Relaxed surfaces of Cs2MgCl4 (Pnma)

Miller indices refer to the conventional cell with roughly a = 9.7 Å, b = 7.5 Å, c = 13.1 Å. A slab's termination, or an adsorbate's site, needn't be the most stable one. Unless it was free, the lattice is the bulk crystal's, which may come from another functional.

A (001) slab (16 Cl, 8 Cs and 4 Mg atoms), relaxed in r2SCAN+rVV10:
28
Lattice="7.3447 0 0 0 9.7856 0 0 0 27.3864" pbc="T T F"
Cs 5.509 0.363 8.183
Cl 3.731 3.213 8.552
Cl 7.286 3.213 8.552
Cl 5.509 6.877 9.164
Cl 1.836 9.681 9.192
Mg 1.836 2.23 9.42
Cs 1.836 6.082 9.458
Mg 5.509 7.532 11.382
Cl 1.836 2.993 11.643
Cl 5.509 0.055 11.679
Cs 5.509 3.534 11.717
Cl 0.002 6.588 12.435
Cl 3.67 6.588 12.435
Cs 1.836 9.547 12.745
Cs 1.836 4.654 14.642
Cl 0.002 1.695 14.951
Cl 3.67 1.695 14.951
Cl 5.509 4.948 15.707
Cl 1.836 7.886 15.743
Cs 5.509 8.427 15.669
Mg 5.509 2.64 16.004
Cs 1.836 1.189 17.929
Mg 1.836 7.123 17.967
Cl 5.509 1.985 18.223
Cl 1.836 4.788 18.195
Cl 3.731 8.106 18.834
Cl 7.286 8.106 18.834
Cs 5.509 5.256 19.203

A (010) slab (32 Cl, 16 Cs and 8 Mg atoms), relaxed in r2SCAN+rVV10:
56
Lattice="9.7856 0 0 0 12.9591 0 0 0 31.1402" pbc="T T F"
Cl 6.586 8.647 8.463
Cl 1.693 10.792 8.463
Cs 5.09 2.303 10.135
Cs 0.198 4.177 10.135
Cl 1.911 1.278 10.233
Cl 6.804 5.202 10.233
Mg 7.468 7.434 10.188
Cs 3.507 8.308 10.191
Cs 8.4 11.131 10.191
Mg 2.575 12.005 10.188
Cl 9.785 7.63 10.472
Cl 4.892 11.809 10.472
Cl 8.138 1.617 11.493
Cl 3.245 4.862 11.493
Cl 6.552 8.4 12.128
Cl 1.659 11.039 12.128
Mg 7.19 0.973 13.517
Mg 2.297 5.506 13.517
Cl 4.893 1.33 13.586
Cl 0.001 5.15 13.586
Cs 1.353 1.171 13.78
Cs 6.246 5.309 13.78
Cl 3.044 7.68 13.841
Cl 7.937 11.758 13.841
Cs 9.533 8.716 13.909
Cs 4.641 10.722 13.909
Cl 8.08 2.171 15.288
Cl 3.187 4.308 15.288
Cl 6.599 8.651 15.852
Cl 1.706 10.788 15.852
Cs 5.145 2.237 17.231
Cs 0.252 4.243 17.231
Cl 1.849 1.201 17.299
Cl 6.742 5.279 17.299
Cs 3.54 7.65 17.361
Cs 8.433 11.788 17.361
Mg 7.488 7.453 17.623
Cl -0.001 7.809 17.554
Cl 4.892 11.63 17.554
Mg 2.596 11.986 17.623
Cl 8.126 1.921 19.012
Cl 3.233 4.559 19.012
Cl 6.54 8.097 19.647
Cl 1.647 11.342 19.647
Cl 4.894 1.15 20.669
Cl 0.001 5.329 20.669
Cs 1.385 1.828 20.949
Cs 6.278 4.651 20.949
Cl 2.981 7.757 20.908
Cl 7.874 11.681 20.908
Mg 7.21 0.954 20.952
Mg 2.318 5.525 20.952
Cs 9.588 8.782 21.005
Cs 4.695 10.656 21.005
Cl 8.092 2.167 22.677
Cl 3.199 4.312 22.677

A (210) slab (48 Cl, 24 Cs and 12 Mg atoms), relaxed in r2SCAN+rVV10 with the first 28 atoms held:
84
Lattice="12.9591 0 0 0 17.6505 0 0 0 29.9081" pbc="T T F"
Cl 5.296 0.163 13.434
Cl 1.184 8.988 13.434
Cl 4.492 6.731 13.574
Cl 1.987 15.556 13.574
Cs 10.696 4.369 13.744
Cs 8.743 13.194 13.744
Cl 1.279 4.257 13.911
Cl 5.2 13.082 13.911
Mg 11.953 8.56 14.076
Mg 7.486 17.385 14.076
Cl 8.467 1.81 14.337
Cl 10.972 10.635 14.337
Cs 7.716 8.043 14.853
Cs 11.723 16.868 14.853
Cs 5.244 3.495 15.056
Cs 1.236 12.32 15.056
Cl 1.987 0.903 15.571
Cl 4.492 9.728 15.571
Mg 1.006 2.978 15.832
Mg 5.473 11.803 15.832
Cl 11.68 7.281 15.997
Cl 7.759 16.106 15.997
Cs 2.263 7.169 16.165
Cs 4.216 15.994 16.165
Cl 8.467 4.807 16.334
Cl 10.972 13.632 16.334
Cl 11.775 2.55 16.474
Cl 7.663 11.375 16.474
Cl 10.243 1.409 8.439
Cl 9.196 10.234 8.439
Cl 1.005 2.908 9.393
Cl 5.475 11.734 9.393
Cs 8.605 7.211 9.708
Cs 10.834 16.036 9.708
Mg 11.738 2.508 9.838
Mg 7.701 11.333 9.838
Cl 5.06 7.056 9.953
Cl 1.419 15.881 9.953
Cl 10.736 4.565 10.302
Cl 8.703 13.39 10.302
Cs 7.936 2.161 10.942
Cs 11.503 10.986 10.942
Cs 1.411 5.929 10.971
Cs 5.069 14.754 10.971
Cl 4.56 3.526 11.487
Cl 1.92 12.351 11.487
Mg 5.422 5.659 11.748
Mg 1.057 14.485 11.748
Cl 11.605 1.266 11.878
Cl 7.834 10.091 11.878
Cs 2.172 1.077 12.026
Cs 4.307 9.903 12.026
Cl 11.033 7.561 12.197
Cl 8.406 16.386 12.197
Cl 7.639 5.341 12.414
Cl 11.8 14.167 12.414
Cl 5.321 6.197 17.494
Cl 1.159 15.022 17.494
Cl 1.926 3.977 17.711
Cl 4.553 12.803 17.711
Cs 8.652 1.635 17.882
Cs 10.787 10.461 17.882
Cl 5.125 1.447 18.031
Cl 1.354 10.272 18.031
Mg 7.537 5.879 18.161
Mg 11.902 14.704 18.161
Cl 8.399 8.012 18.421
Cl 11.039 16.838 18.421
Cs 11.548 5.609 18.938
Cs 7.89 14.434 18.938
Cs 1.456 0.552 18.966
Cs 5.024 9.377 18.966
Cl 2.223 6.973 19.607
Cl 4.256 15.799 19.607
Cl 7.899 4.482 19.956
Cl 11.54 13.307 19.956
Mg 5.258 0.205 20.07
Mg 1.221 9.03 20.07
Cs 4.354 4.327 20.2
Cs 2.125 13.152 20.2
Cl 11.954 8.629 20.515
Cl 7.484 17.455 20.515
Cl 3.763 1.304 21.469
Cl 2.716 10.129 21.469

A (011) slab (32 Cl, 16 Cs and 8 Mg atoms), relaxed in r2SCAN+rVV10 with the first 28 atoms held:
56
Lattice="9.7856 0 0 0 14.8957 0 0 0 28.1968" pbc="T T F"
Cl 8.104 3.522 11.914
Cl 9.756 7.24 11.87
Cs 6.238 7.278 11.891
Cl 6.575 10.97 11.914
Cl 4.922 14.688 11.87
Cs 8.44 14.726 11.891
Mg 2.615 0.03 12.005
Mg 2.278 7.478 12.005
Cl 1.843 1.935 13.085
Cl 3.211 5.702 13.149
Cl 3.05 9.383 13.085
Cl 1.682 13.15 13.149
Cs 5.124 2.875 13.617
Cs 9.554 10.322 13.617
Cs 0.231 4.573 14.58
Cs 4.661 12.021 14.58
Cl 8.104 1.746 15.047
Cl 6.575 9.194 15.047
Cl 6.736 5.513 15.112
Cl 7.943 12.961 15.112
Mg 7.507 7.418 16.192
Mg 7.171 14.866 16.192
Cs 1.345 0.17 16.305
Cl 4.863 0.208 16.327
Cl 3.211 3.926 16.283
Cs 3.548 7.618 16.305
Cl 0.03 7.655 16.327
Cl 1.682 11.374 16.283
Cs 4.785 0.652 8.333
Cs 0.108 8.1 8.333
Cl 8.38 5.208 8.605
Cl 6.298 12.656 8.605
Cl 7.943 1.499 8.859
Cl 6.735 8.947 8.859
Mg 7.263 3.528 9.735
Mg 7.415 10.975 9.735
Cl 1.787 0.13 9.842
Cl 3.106 7.578 9.842
Cl 4.934 3.672 9.986
Cl 9.744 11.12 9.986
Cs 1.422 3.885 10.257
Cs 3.471 11.333 10.257
Cs 6.314 3.563 17.94
Cs 8.364 11.01 17.94
Cl 0.041 3.776 18.211
Cl 4.851 11.224 18.211
Cl 6.68 7.318 18.355
Cl 7.999 14.766 18.355
Mg 2.37 3.92 18.462
Mg 2.523 11.368 18.462
Cl 3.05 5.949 19.338
Cl 1.842 13.397 19.338
Cl 3.487 2.239 19.592
Cl 1.406 9.687 19.592
Cs 9.678 6.796 19.863
Cs 5.001 14.244 19.863

A (013) slab (48 Cl, 24 Cs and 12 Mg atoms), relaxed in r2SCAN+rVV10 with the first 32 atoms held:
84
Lattice="9.7856 0 0 0 25.5626 0 0 0 27.7293" pbc="T T F"
Cl 6.736 10.598 11.913
Cl 7.943 23.38 11.913
Cl 1.843 2.183 12.092
Cl 3.211 8.639 12.134
Cl 3.05 14.964 12.092
Cl 1.682 21.42 12.134
Cs 5.124 2.73 13.023
Cs 9.554 15.511 13.023
Cl 8.104 1.038 13.698
Cs 6.238 7.406 13.73
Cl 9.756 7.385 13.693
Cl 6.575 13.819 13.698
Cl 4.922 20.166 13.693
Cs 8.44 20.188 13.73
Mg 7.507 11.709 13.801
Mg 7.171 24.49 13.801
Mg 2.278 7.523 13.928
Mg 2.615 20.304 13.928
Cl 3.211 5.412 14.031
Cl 0.03 11.847 14.037
Cs 3.548 11.825 13.999
Cl 1.682 18.194 14.031
Cs 1.345 24.606 13.999
Cl 4.863 24.628 14.037
Cs 0.231 3.72 14.706
Cs 4.661 16.501 14.706
Cl 6.736 4.267 15.637
Cl 6.575 10.593 15.595
Cl 7.943 17.049 15.637
Cl 8.104 23.374 15.595
Cl 3.05 8.633 15.816
Cl 1.843 21.414 15.816
Cl 8.094 4.147 8.336
Cl 6.584 16.928 8.336
Cl 1.762 2.332 8.464
Cl 3.131 15.113 8.464
Cs 5.128 9.003 9.385
Cs 9.551 21.784 9.385
Cl 8.149 7.54 9.926
Cl 6.529 20.322 9.926
Mg 7.177 5.392 10.011
Mg 7.501 18.173 10.011
Mg 2.679 1.083 10.142
Mg 2.214 13.864 10.142
Cs 8.55 1.329 10.192
Cs 6.129 14.11 10.192
Cl 4.981 0.685 10.266
Cs 1.321 5.168 10.336
Cl 3.291 11.772 10.281
Cl 9.697 13.466 10.266
Cs 3.572 17.949 10.336
Cl 1.601 24.553 10.281
Cl 4.89 5.701 10.374
Cl 0.003 18.482 10.374
Cs 0.279 10.102 11.038
Cs 4.614 22.883 11.038
Cl 8.002 4.417 11.985
Cl 6.676 17.199 11.985
Cl 3.109 2.033 15.745
Cl 1.783 14.814 15.745
Cs 9.507 9.13 16.691
Cs 5.171 21.911 16.691
Cl 9.783 0.749 17.355
Cs 6.213 1.282 17.394
Cl 6.494 7.46 17.448
Cl 4.896 13.531 17.355
Cs 8.465 14.063 17.394
Cl 8.184 20.241 17.448
Cs 3.657 5.121 17.538
Cl 0.089 5.766 17.463
Cs 1.236 17.903 17.538
Cl 4.804 18.547 17.463
Mg 7.571 5.368 17.587
Mg 7.107 18.149 17.587
Mg 2.284 1.059 17.719
Mg 2.609 13.84 17.719
Cl 1.636 11.691 17.803
Cl 3.256 24.473 17.803
Cs 4.658 10.229 18.344
Cs 0.235 23.01 18.344
Cl 6.655 4.119 19.265
Cl 8.024 16.9 19.265
Cl 3.201 2.303 19.393
Cl 1.691 15.085 19.393

A (102) slab (32 Cl, 16 Cs and 8 Mg atoms), relaxed in r2SCAN+rVV10 with the first 22 atoms held:
56
Lattice="7.3447 0 0 0 23.4728 0 0 0 27.7609" pbc="T T F"
Mg 5.509 18.049 11.784
Cl 3.708 12.814 11.908
Cl 7.309 12.814 11.908
Cs 1.836 20.45 11.866
Cl 5.509 2.896 12.262
Cl 5.509 20.124 12.83
Cs 1.836 2.135 12.939
Cs 1.836 15.753 12.952
Cl 5.509 16.197 13.184
Cs 1.836 9.461 13.593
Cl 1.836 5.467 13.85
Cl 5.509 9.847 13.911
Cs 5.509 5.853 14.168
Cl 1.836 22.59 14.577
Cs 5.509 13.179 14.822
Cs 5.509 23.034 14.808
Cl 1.836 18.662 14.931
Cl 1.836 12.418 15.499
Cl 0.035 2.499 15.853
Cl 3.637 2.499 15.853
Cs 5.509 18.337 15.895
Mg 1.836 20.737 15.977
Cs 1.836 1.167 8.504
Cl 5.509 1.88 8.482
Cl 1.836 14.147 8.938
Cs 5.509 5.063 9.549
Cs 5.509 14.94 9.696
Cl 1.836 10.269 9.927
Cl 1.836 4.262 10.054
Cs 5.509 10.18 10.537
Mg 1.836 12.504 10.533
Cl 0.071 17.727 10.527
Cl 3.601 17.727 10.527
Mg 5.509 1.113 10.714
Cl 0.066 23.341 11.042
Cl 3.606 23.341 11.042
Cl 3.763 7.295 11.363
Cl 7.254 7.295 11.363
Mg 1.836 6.047 11.59
Mg 5.509 9.266 16.171
Cl 0.09 8.019 16.398
Cl 3.582 8.019 16.398
Cl 3.738 15.446 16.719
Cl 7.279 15.446 16.719
Mg 1.836 14.201 17.047
Mg 5.509 2.81 17.228
Cs 1.836 5.134 17.224
Cl 3.744 21.059 17.234
Cl 7.273 21.059 17.234
Cl 5.509 11.051 17.707
Cl 5.509 5.045 17.834
Cs 1.836 0.373 18.065
Cs 1.836 10.251 18.212
Cl 5.509 1.167 18.823
Cl 1.836 13.434 19.279
Cs 5.509 14.147 19.256
